Relaxed structures: Im-3m Fe(110) on P63/mmc Cr2AlC(0001)

6 cells of Fe(110) on 5 of Cr2AlC(0001), with [1-1-1] along [1-100]; the film is strained by +1.0% and −1.1% in the plane and +0.1% along its normal. The learned potential PET-MAD placed the film on the substrate, for up to three pairs of terminations. DFT then relaxed up to 6 Å on each side of the interface, with the rest of the substrate held and the rest of the film rigid, and the same atoms of each slab alone.

The interface (Al10C10Cr20Fe36), relaxed in r2SCAN+rVV10:
76
Lattice="0 4.8917 0 -7.0606 -2.4459 0 0 0 36" pbc="T T F"
Al -4.241 -0.809 6.559
Al -5.653 1.637 6.559
Al -2.829 1.637 6.559
Al -0.005 1.637 6.559
Al -1.417 4.082 6.559
Cr -5.649 -1.628 8.734
Cr -4.237 0.818 8.734
Cr -1.412 0.818 8.734
Cr -2.824 3.264 8.734
Cr 0 3.264 8.734
C -5.649 0.004 9.792
C -2.824 0.004 9.792
C 0 0.004 9.792
C -4.236 2.45 9.792
C -1.412 2.45 9.792
Cr -7.06 -0.813 10.873
Cr -4.235 -0.813 10.873
Cr -5.647 1.633 10.873
Cr -2.823 1.633 10.873
Cr -1.411 4.079 10.873
Al -5.646 -1.632 12.97
Al -4.243 0.821 12.969
Al -1.413 0.822 12.971
Al -2.813 3.272 12.963
Al -0.006 3.271 12.968
Cr -7.038 -0.81 15.047
Cr -4.237 -0.804 15.065
Cr -5.646 1.638 15.089
Cr -2.845 1.651 15.058
Cr -1.406 4.052 15.075
C -2.822 0.011 16.137
C -1.417 2.432 16.142
C -5.612 0.016 16.167
C -4.262 2.479 16.182
C -0.007 4.872 16.164
Cr -5.716 -1.588 17.244
Cr -7.052 0.75 17.241
Cr -2.825 3.279 17.249
Cr -1.414 0.796 17.26
Cr -4.182 0.866 17.259
Fe -2.652 -0.187 19.38
Fe -5.041 0.599 19.409
Fe -0.237 1.523 19.383
Fe -2.602 2.224 19.384
Fe -4.916 3.034 19.416
Fe -0.299 3.994 19.398
Fe -3.794 -0.99 21.419
Fe -6.162 -0.173 21.424
Fe -1.446 0.652 21.405
Fe -3.802 1.449 21.412
Fe -6.154 2.278 21.422
Fe -1.452 3.093 21.41
Fe -2.621 -0.167 23.419
Fe -4.977 0.646 23.423
Fe -0.273 1.46 23.424
Fe -2.621 2.277 23.418
Fe -4.975 3.089 23.422
Fe -0.274 3.907 23.419
Fe -3.8 -0.985 25.432
Fe -6.154 -0.169 25.432
Fe -1.446 0.646 25.432
Fe -3.8 1.461 25.432
Fe -6.154 2.277 25.432
Fe -1.446 3.092 25.432
Fe -2.623 -0.169 27.452
Fe -4.977 0.646 27.452
Fe -0.27 1.461 27.452
Fe -2.623 2.276 27.452
Fe -4.977 3.092 27.452
Fe -0.27 3.907 27.452
Fe -3.8 -0.985 29.472
Fe -6.154 -0.169 29.472
Fe -1.446 0.646 29.472
Fe -3.8 1.461 29.472
Fe -6.154 2.277 29.472
Fe -1.446 3.092 29.472

The strained slab of Im-3m Fe(110) alone (Fe36), relaxed in r2SCAN+rVV10:
36
Lattice="0 4.8917 0 -7.0606 -2.4459 0 0 0 24" pbc="T T F"
Fe -2.612 -0.168 6.968
Fe -4.965 0.647 6.968
Fe -0.258 1.462 6.968
Fe -2.612 2.278 6.968
Fe -4.965 3.093 6.968
Fe -0.258 3.908 6.968
Fe -3.789 -0.983 8.968
Fe -6.142 -0.168 8.967
Fe -1.435 0.647 8.967
Fe -3.789 1.462 8.968
Fe -6.142 2.278 8.968
Fe -1.435 3.093 8.967
Fe -2.612 -0.168 10.99
Fe -4.965 0.647 10.99
Fe -0.258 1.462 10.99
Fe -2.612 2.278 10.99
Fe -4.965 3.093 10.99
Fe -0.258 3.908 10.99
Fe -3.789 -0.983 13.01
Fe -6.142 -0.168 13.01
Fe -1.435 0.647 13.01
Fe -3.789 1.462 13.01
Fe -6.142 2.278 13.01
Fe -1.435 3.093 13.01
Fe -2.612 -0.168 15.03
Fe -4.965 0.647 15.03
Fe -0.258 1.462 15.03
Fe -2.612 2.278 15.03
Fe -4.965 3.093 15.03
Fe -0.258 3.908 15.03
Fe -3.789 -0.983 17.05
Fe -6.142 -0.168 17.05
Fe -1.435 0.647 17.05
Fe -3.789 1.462 17.05
Fe -6.142 2.278 17.05
Fe -1.435 3.093 17.05
